Relaxed structures: amorphous Zr50W29Hf12Te9 oxide

A learned potential made each cell by melting and quenching, and DFT then relaxed it at 0 K.

A cell of the glass, with its volume free (Hf4O71Te3W9Zr15), relaxed in r2SCAN+rVV10:
102
Lattice="11.7663 0 0 0 11.7663 0 0 0 11.7663" pbc="T T T"
O 6.586 9.182 0.175
Zr 4.433 1.176 0.314
O 8.831 10.736 0.344
Te 10.454 1.055 0.541
O 10.452 5.365 0.517
O 5.068 7.187 0.456
O 11.379 2.695 0.564
O 2.08 4.197 0.574
O 7.239 5.214 0.582
Zr 4.431 9.118 0.561
W 2.677 6.359 0.912
O 5.532 2.845 0.978
O 8.279 2.934 1.122
Zr 6.943 7.243 1.109
O 2.689 8.164 1.123
O 6.655 0.505 1.151
O 10.591 8.129 1.408
Hf 0.319 4.247 1.624
O 1.039 6.232 1.663
W 8.644 4.551 1.985
O 3.846 5.515 1.988
O 3.609 0.995 2.148
O 8.716 6.418 2.178
O 5.043 9.422 2.429
Zr 6.832 2.146 2.505
O 7.826 8.738 2.523
O 10.21 4.144 2.717
O 6.099 6.87 3.11
Zr 9.639 8.137 3.12
O 1.132 3.9 3.322
O 7.448 4.158 3.263
O 8.346 1.208 3.543
O 5.179 3.129 3.496
Zr 5.09 5.182 3.695
Zr 3.98 1.572 3.947
Zr 6.257 8.851 3.865
O 11.18 9.158 3.962
O 5.919 0.782 4.139
O 9.922 6.712 4.502
O 7.593 10.366 4.507
O 3.481 5.67 4.618
O 2.869 2.794 5.026
Zr 1.782 4.736 4.987
Te 7.574 0.359 5.081
O 0.81 6.744 5.069
O 4.728 9.595 5.153
Te 0.664 8.855 5.321
O 3.398 0.297 5.606
O 5.965 5.211 5.666
O 11.391 4.548 5.755
O 6.824 7.886 5.757
W 10.825 6.255 6.038
O 0.107 10.801 5.989
W 4.295 10.714 6.444
O 11.144 8.192 6.528
O 0.532 1.972 6.626
O 5.996 11.397 6.69
W 6.134 6.594 6.803
O 2.049 4.144 6.942
Hf 2.705 2.106 6.995
O 9.273 6.109 6.972
O 2.949 9.605 7.111
W 11.667 0.261 7.305
O 9.919 0.774 7.291
O 4.567 7.137 7.26
O 4.536 1.869 7.665
O 0.104 5.978 7.709
O 1.904 0.382 7.903
Zr 0.3 3.719 7.956
O 7.528 1.636 8.067
O 9.949 3.815 8.129
O 7.023 6.163 8.358
O 4.474 10.8 8.447
Zr 5.894 0.799 8.647
Hf 8.84 5.345 8.823
O 11.685 11.106 8.828
Zr 9.27 2.047 8.924
O 2.052 2.659 8.912
O 1.751 8.294 8.859
O 11.453 1.913 9.077
W 3.016 9.59 9.101
Zr 0.701 6.674 9.49
O 8.002 3.808 9.834
O 0.859 4.662 9.755
O 10.25 6.329 9.805
Hf 1.288 0.839 9.886
O 7.101 11.259 9.982
O 4.126 8.713 10.131
O 2.293 10.752 10.233
O 5.692 1.81 10.412
O 4.623 4.382 10.371
Zr 2.69 3.89 10.475
O 9.352 1.365 10.813
O 2.518 6.231 10.834
O 11.745 7.839 10.98
O 2.776 1.777 11.092
Zr 6.316 3.712 11.066
O 8.542 7.507 11.395
O 0.119 0.248 11.453
O 4.817 11.031 11.648
W 10.255 7.075 11.712
W 7.15 10.915 11.724

A cell of the glass, with its volume free (Hf3O71Te3W9Zr16), relaxed in r2SCAN+rVV10:
102
Lattice="11.4553 0 0 0 11.4553 0 0 0 11.4553" pbc="T T T"
O 10.997 1.672 0.143
O 5.659 2.111 0.064
O 11.34 6.286 0.06
Hf 3.498 4.15 0.34
O 6.64 6.741 0.345
O 4.135 8.052 0.268
Zr 1.568 1.423 0.376
O 1.31 3.677 0.351
Zr 7.967 4.912 0.4
O 8.484 8.875 0.537
W 1.109 9.871 0.62
O 8.375 1.099 0.694
Zr 4.528 10.157 0.842
O 11.081 9.018 1.099
O 5.18 4.728 1.274
O 0.98 0.01 1.643
Zr 6.565 1.546 1.631
O 3.08 2.466 1.553
O 8.899 6.414 1.637
Zr 4.767 6.747 1.623
O 2.908 5.686 1.759
W 7.712 7.803 1.757
O 7.551 3.619 1.915
O 5.878 8.682 1.932
O 2.63 9.508 1.934
O 5.434 11.439 1.999
O 6.435 6.458 2.965
O 5.491 2.457 3.101
Zr 6.177 4.367 3.301
O 10.724 1.975 3.378
O 7.979 8.488 3.371
O 4.069 7.334 3.539
O 1.477 7.578 3.47
Zr 3.447 2.545 3.607
O 1.629 3.879 3.746
Zr 2.47 5.797 3.742
W 2.496 9.09 3.812
O 4.13 4.466 4.035
Hf 5.863 8.521 4.055
O 4.201 9.816 4.211
O 1.33 10.215 4.335
O 1.819 1.524 4.391
O 6.61 10.456 4.36
W 0.345 2.588 4.546
O 10.874 4.297 4.925
O 4.332 1.166 4.966
O 6.921 4.422 5.08
O 9.212 6.303 5.523
W 5.608 11.451 5.474
O 1.245 6.048 5.644
O 6.41 7.661 5.713
O 2.721 8.319 5.706
W 10.83 5.725 6.044
O 6.905 0.97 6.195
Zr 7.188 5.949 6.243
O 11.266 2.078 6.263
O 11.137 7.629 6.665
O 5.102 10.37 6.797
W 1.48 7.958 6.953
O 8.481 3.001 7.249
O 9.111 10.731 7.263
O 1.5 0.581 7.492
O 10.619 5.021 7.65
O 1.669 3.527 7.684
O 5.704 5.72 7.721
Te 9.036 8.917 7.702
O 1.268 9.478 7.803
Hf 8.274 1.056 7.867
W 0.702 2.133 8.034
O 8.168 5.977 8.026
O 5.512 3.128 8.106
O 2.207 6.922 8.211
Te 4.289 4.533 8.459
O 6.664 0.257 8.66
O 7.424 8.806 8.696
Zr 8.818 4.11 8.777
O 10.543 2.545 8.908
Zr 5.455 9.955 8.871
O 4.1 0.424 8.964
O 3.419 9.424 9.139
Zr 2.245 11.061 9.142
O 5.23 7.931 9.238
O 10.144 8.744 9.25
Zr 6.744 6.612 9.496
Zr 5.488 1.737 9.569
O 7.898 2.266 9.585
O 9.458 0.316 9.653
O 1.499 1.664 9.728
O 3.831 3.221 10.014
Zr 3.332 7.524 9.972
O 7.099 4.633 10.055
O 4.679 5.653 10.057
O 8.786 6.485 10.423
Te 0.577 4.877 10.532
O 2.33 5.586 10.539
O 0.63 10.811 10.57
W 9.404 1.675 10.797
O 5.681 10.443 10.782
O 9.434 3.738 10.943
Zr 10.05 7.845 11.039
O 1.739 8.5 10.997
O 2.937 11.255 11.379

A cell of the glass, with its volume free (Hf4O69Te2W9Zr15), relaxed in r2SCAN+rVV10:
99
Lattice="11.1073 0 0 0 11.1073 0 0 0 11.1073" pbc="T T T"
O 2.946 7.39 0.228
O 1.729 10.36 0.191
Zr 3.332 3.716 0.338
O 5.369 2.95 0.358
O 4.903 10.846 0.42
O 3.31 1.64 0.526
O 5.558 7.853 0.517
W 7.099 8.755 0.468
O 8.44 7.69 0.845
O 0.326 2.457 0.851
O 8.998 3.841 0.903
Zr 7.056 3.681 1.334
O 4.609 5.334 1.317
Zr 3.09 11.033 1.547
W 3.998 6.957 1.638
O 0.282 7.151 1.557
Hf 9.543 5.886 1.668
O 7.226 10.089 1.693
O 7.06 1.563 2.19
O 2.737 3.693 2.217
O 7.568 5.6 2.213
O 9.706 0.81 2.433
O 3.218 9.021 2.464
O 1.744 0.904 2.636
O 2.596 6.324 2.646
O 10.691 4.517 2.739
Zr 0.123 2.227 2.816
W 8.163 0.123 2.949
O 5.193 7.354 3.055
O 6.198 3.745 3.235
O 4.258 0.597 3.307
Zr 0.842 7.321 3.558
O 9.872 6.781 3.685
O 8.782 9.709 3.74
Zr 5.767 1.878 3.93
Zr 2.616 4.552 3.949
Zr 6.455 5.812 3.946
O 9.734 2.881 4.217
O 1.369 2.982 4.348
Te 3.921 8.93 4.295
O 7.415 0.664 4.498
Zr 2.577 1.301 4.518
O 4.425 5.299 4.532
O 0.861 5.58 4.635
O 0.48 0.672 4.685
O 3.968 2.84 4.692
W 10.11 4.589 4.654
O 0.138 8.853 4.663
O 8.398 5.027 4.798
O 7.202 7.601 4.756
O 2.641 7.7 4.774
Zr 9.178 8.257 5.176
O 2.754 10.301 5.184
O 6.286 2.74 5.778
Zr 0.596 10.429 5.998
O 6.15 5.722 6.123
O 5.268 0.48 6.183
Hf 4.846 4.137 6.181
O 10.566 4.001 6.382
O 10.049 6.688 6.388
O 2.556 1.19 6.673
Zr 6.224 7.621 6.66
O 4.604 8.799 6.705
O 9.971 9.678 6.659
O 8.374 2.341 7.01
O 3.1 4.01 7.023
O 7.97 8.376 7.006
O 10.848 1.197 7.215
Zr 3.766 10.579 7.209
Te 6.575 1.492 7.32
O 7.599 11.026 7.52
W 10.012 2.666 7.725
O 1.783 9.922 7.819
O 5.869 4.072 8.097
W 10.127 6.285 8.148
Hf 2.289 2.55 8.162
Zr 8.808 9.698 8.337
O 9.253 4.757 8.481
O 6.088 6.917 8.634
O 0.548 3.378 8.692
O 0.703 6.148 8.674
O 4.478 0.181 8.911
O 9.439 7.695 8.999
O 1.616 0.888 9.275
W 5.797 5.304 9.383
O 9.534 2.334 9.453
O 3.797 2.612 9.459
O 10.347 10.495 9.517
W 1.034 10.286 9.607
O 0.979 8.442 9.8
O 7.397 9.387 9.949
O 4.138 5.244 9.95
O 6.674 1.286 10.134
W 4.961 1.224 10.444
Zr 10.692 3.637 10.645
O 6.947 5.007 10.7
Hf 1.06 6.687 10.788
O 1.617 4.689 10.858
O 10.321 5.709 10.889

A cell of the glass, with its volume free (Hf4O68Te3W8Zr15), relaxed in r2SCAN+rVV10:
98
Lattice="11.5015 0 0 0 11.5015 0 0 0 11.5015" pbc="T T T"
Zr 4.469 8.973 0.02
Zr 10.355 6.664 0.242
O 6.705 0.647 0.296
Te 8.595 3.448 0.521
O 7.197 4.702 0.523
O 9.961 4.699 0.639
O 6.491 8.838 0.652
O 0.763 6.681 0.767
Zr 6.769 6.715 0.837
O 8.891 10.635 0.779
Te 3.007 2.454 0.987
O 3.107 4.359 1.057
O 2.953 7.885 1.075
O 0.096 11.062 1.111
O 8.686 7.132 1.623
Zr 6.716 10.678 1.596
O 4.51 10.174 1.659
O 4.264 2.054 2.354
Hf 1.4 7.814 2.357
O 11.013 8.69 2.405
O 5.569 6.529 2.471
O 7.476 1.127 2.842
O 10.163 0.872 2.92
O 1.768 9.848 2.939
O 9.068 3.532 3.008
O 7.815 9.679 3.041
O 1.685 3.123 3.09
O 0.984 5.957 3.23
Zr 11.402 10.691 3.214
Hf 9.257 8.155 3.327
Zr 3.737 9.775 3.572
O 5.635 11.056 3.616
Zr 5.663 1.681 3.735
W 8.963 1.955 3.723
O 2.967 7.736 3.729
O 5.8 3.947 3.935
W 1.531 4.518 4.123
Zr 4.58 6.589 4.105
O 10.143 6.849 4.471
O 10.034 9.851 4.521
O 5.174 8.551 4.588
O 3.17 5.046 4.706
Hf 6.82 9.694 4.769
O 7.361 2.339 5.023
O 7.922 8.028 5.001
O 0.396 11.322 5.092
O 9.966 2.15 5.22
O 3.346 10.747 5.216
O 0.311 4.076 5.354
W 6.635 4.362 5.478
O 4.948 1.467 5.565
O 8.394 4.875 5.643
O 5.876 5.974 5.647
O 7.099 11.085 6.119
Hf 9.27 7.055 6.232
W 10.826 10.438 6.351
Zr 10.048 3.707 6.53
Zr 3.55 0.461 6.732
O 10.242 8.703 6.794
O 5.953 3.548 6.933
Zr 6.77 1.329 6.977
O 9.746 0.095 7.132
O 1.893 1.555 7.061
O 10.409 5.626 7.182
O 8.507 2.642 7.377
O 0.633 10.363 7.552
O 1.375 4.613 7.687
O 7.843 7.257 7.688
O 5.079 0.835 8.035
O 11.088 2.67 8.04
O 1.252 7.979 8.043
O 3.537 3.277 8.072
O 3.124 10.516 8.148
W 1.492 2.906 8.229
O 5.764 5.727 8.395
Zr 0.423 6.238 8.562
O 7.482 0.729 8.895
Zr 9.305 1.536 8.914
W 4.963 4.085 8.859
W 1.912 9.441 8.941
Te 6.564 7.383 8.99
O 6.105 2.94 9.534
O 1.603 2.617 9.927
O 1.838 5.907 9.903
O 10.512 6.264 9.861
O 3.074 8.473 9.946
O 10.216 0.088 10.021
Zr 5.637 0.797 10.143
O 8.99 3.011 10.213
O 0.927 10.148 10.216
O 4.18 4.705 10.273
O 4.967 10.468 10.313
O 7.641 6.829 10.378
O 4.162 1.922 11.106
O 10.338 8.689 11.069
O 4.961 6.942 11.197
Zr 2.957 6.08 11.428
W 10.418 10.447 11.41

A cell of the glass, with its volume free (Hf3O69Te3W9Zr15), relaxed in r2SCAN+rVV10:
99
Lattice="11.2606 0 0 0 11.2606 0 0 0 11.2606" pbc="T T T"
O 9.846 1.266 0.029
O 4.737 4.602 0.063
Zr 2.728 3.482 0.16
O 1.444 7.543 0.233
Zr 0.196 5.773 0.534
O 6.809 9.158 0.57
O 2.104 1.552 0.714
O 5.456 1.708 0.811
W 8.05 5.01 1.018
O 10.174 7.383 0.963
O 9.767 4.539 1.105
W 2.903 11.242 1.108
O 1.127 4.107 1.446
O 5.678 7.015 1.429
O 1.45 10.281 1.457
O 3.248 6.381 1.631
W 9.505 0.963 1.768
W 4.825 5.403 1.76
O 3.819 9.414 1.775
O 3.63 3.694 1.994
Zr 2.035 8.251 2.035
O 9.535 10.449 2.043
O 7.922 1.623 2.146
O 6.528 4.607 2.135
Zr 5.829 9.055 2.222
Zr 9.596 8.353 2.536
O 3.788 0.738 2.568
Te 5.62 1.505 2.655
O 10.739 1.857 2.674
O 8.469 6.221 2.668
O 0.965 6.358 2.655
O 6.134 10.975 2.821
Zr 2.183 4.712 3.086
O 0.288 8.679 3.136
O 7.629 8.819 3.397
O 4.361 5.359 3.619
O 8.756 3.788 3.99
O 1.32 3.313 4.223
O 2.625 8.039 4.213
O 9.777 7.491 4.421
O 5.428 8.06 4.423
Zr 10.592 3.089 4.484
Te 8.743 5.653 4.515
O 10.666 5.265 4.599
Hf 0.532 7.153 4.565
O 9.647 1.222 4.839
O 3.564 2.632 5
O 2.027 5.674 5.056
W 6.959 8.783 5.211
O 3.484 11.011 5.17
Hf 4.037 6.448 5.33
O 5.834 1.363 5.435
O 8.752 9.903 5.463
Hf 2.72 9.284 5.914
W 4.185 1.237 5.955
O 0.782 8.614 6.058
W 9.26 0.168 6.186
Zr 2.035 3.699 6.234
O 5.828 5.879 6.241
O 7.625 7.573 6.197
O 11.199 3.134 6.409
O 6.256 9.98 6.353
O 3.748 4.822 6.618
O 3.764 7.9 6.709
O 7.886 0.867 7.044
O 9.661 5.371 7.223
O 2.831 2.034 7.254
O 10.679 11.252 7.304
O 4.659 0.395 7.716
O 2.148 10.313 7.708
O 1.198 4.699 7.883
W 5.312 5.244 7.886
Zr 0.416 9.186 8.033
W 10.686 4.417 8.237
O 9.676 8.509 8.182
Zr 6.596 10.933 8.271
O 5.911 3.612 8.353
O 9.894 2.789 8.704
O 1.36 7.656 8.666
Zr 2.914 0.741 8.917
O 3.876 5.583 8.928
O 6.356 6.334 8.891
O 6.933 9.117 9.133
O 8.657 10.954 9.141
Zr 10.443 0.982 9.368
O 1.082 1.331 9.371
O 6.424 1.039 9.636
Te 9.124 9.234 9.808
O 10.944 10.116 9.827
O 3.754 2.41 9.95
O 10.62 5.252 9.852
Zr 2.655 6.891 9.902
Zr 5.81 2.721 10.314
O 4.293 7.949 10.337
Zr 6.197 7.728 10.468
O 1.884 5.123 10.6
O 3.468 10.919 10.668
O 7.464 3.7 11.156
O 7.799 6.392 11.213

A cell of the glass, with its volume free (Hf4O69Te2W9Zr15), relaxed in r2SCAN+rVV10:
99
Lattice="11.1367 0 0 0 11.1367 0 0 0 11.1367" pbc="T T T"
O 0.578 1.193 0.338
O 3.264 1.911 0.287
Zr 8.73 5.204 0.36
Zr 6.41 9.074 0.41
O 6.16 1.446 0.452
O 9.375 7.025 0.881
O 8.711 1.561 1.163
W 2.156 6.678 1.226
Zr 3.099 3.555 1.317
O 2.847 8.262 1.276
O 9.948 4.043 1.364
O 5.979 7.308 1.381
Te 9.807 8.729 1.486
O 5.1 3.814 1.697
O 8.046 9.314 1.669
Zr 10.617 2.126 1.839
Zr 6.877 2.841 1.794
O 1.137 3.57 1.937
O 7.347 4.866 1.875
O 5.073 9.802 1.94
O 3.448 5.673 2.119
O 0.834 6.552 2.411
Zr 5.593 5.78 2.532
O 10.834 0.321 3.037
O 3.086 2.758 3.266
Zr 0.045 4.661 3.291
O 9.463 5.903 3.366
W 4.94 9.047 3.556
O 6.943 2.3 3.702
O 10.393 2.94 3.694
O 4.604 7.288 3.882
O 6.572 9.205 4.17
O 4.951 4.492 4.347
O 6.936 6.121 4.278
O 1.72 4.613 4.56
O 3.977 10.081 4.635
W 3.425 3.514 4.837
W 10.502 10.993 4.753
W 8.723 6.33 4.939
O 8.765 10.666 4.941
O 8.798 8.068 5.207
O 0.216 9.498 5.169
O 4.362 1.971 5.354
Zr 6.669 1.947 5.624
O 10.31 5.733 5.796
O 1.478 7.216 5.929
O 10.968 1.077 5.954
Zr 5.719 5.696 6.018
O 6.115 11.116 6.041
Zr 7.403 9.488 6.121
O 3.69 5.153 6.285
O 8.439 1.866 6.364
O 2.44 3.148 6.443
O 7.877 5.484 6.456
Zr 4.081 0.056 6.565
Hf 1.394 5.18 6.574
O 2.209 10.283 6.633
O 6.308 7.73 6.721
O 5.992 3.553 6.846
W 1.33 8.717 6.953
O 11.089 3.851 7.292
Hf 10.025 2.18 7.54
O 8.226 10.115 7.783
O 4.466 1.472 7.917
Zr 3.947 3.682 7.937
Zr 9.554 5.477 7.916
O 11.006 9.086 7.948
O 4.502 9.801 7.981
O 5.558 5.517 8.144
O 8.797 7.412 8.097
O 8.727 3.638 8.193
O 0.378 6.221 8.156
O 2.476 8.132 8.179
O 2.368 5.014 8.478
O 0.458 1.151 8.585
Zr 6.675 7.174 8.721
Hf 6.846 3.845 8.93
O 6.743 1.673 9.145
O 2.731 2.584 9.095
Zr 9.244 9.117 9.146
O 9.339 1.451 9.425
O 7.669 5.592 9.601
Te 3.737 9.26 9.63
O 2.719 0.109 9.703
O 5.001 3.447 9.706
W 0.995 5.249 9.778
W 1.542 1.5 9.939
O 10.224 5.286 9.933
O 5.171 7.949 9.904
Hf 4.692 1.367 10.025
O 0.818 3.491 10.204
O 7.689 8.207 10.181
W 7.957 1.263 10.534
O 5.086 10.449 10.455
O 7.806 10.625 10.54
O 7.725 3.371 10.827
O 1.032 6.866 10.792
O 10.265 9.401 10.936
O 2.539 5.124 11.089
